Relaxed surfaces of HfPt3Ag2Se6 (P-3m1)

Miller indices refer to the conventional cell with roughly a = 7.3 Å, c = 5.5 Å. A slab's termination, or an adsorbate's site, needn't be the most stable one. Unless it was free, the lattice is the bulk crystal's, which may come from another functional.

A (0001) slab (4 Ag, 2 Hf, 6 Pt and 12 Se atoms), relaxed in r2SCAN+rVV10 with the first 8 atoms held:
24
Lattice="7.2115 0 0 -3.6058 6.2454 0 0 0 24.3175" pbc="T T F"
Se 0 2.229 10.842
Se -1.676 5.131 10.842
Se 1.676 5.131 10.842
Ag 3.606 2.082 11.282
Ag 0 4.164 13.035
Se 1.93 1.114 13.476
Se 5.281 1.114 13.476
Se 3.606 4.017 13.476
Ag 0 4.164 7.709
Se 1.912 1.104 7.911
Se 5.3 1.104 7.911
Se 3.606 4.038 7.911
Hf 0 0 9.358
Pt 3.606 0.028 9.396
Pt 1.827 3.109 9.396
Pt 5.385 3.109 9.396
Pt -1.779 3.137 14.921
Pt 1.779 3.137 14.921
Pt 0 6.218 14.921
Hf 0 0 14.959
Se 0 2.207 16.407
Se -1.694 5.142 16.407
Se 1.694 5.142 16.407
Ag 3.606 2.082 16.609
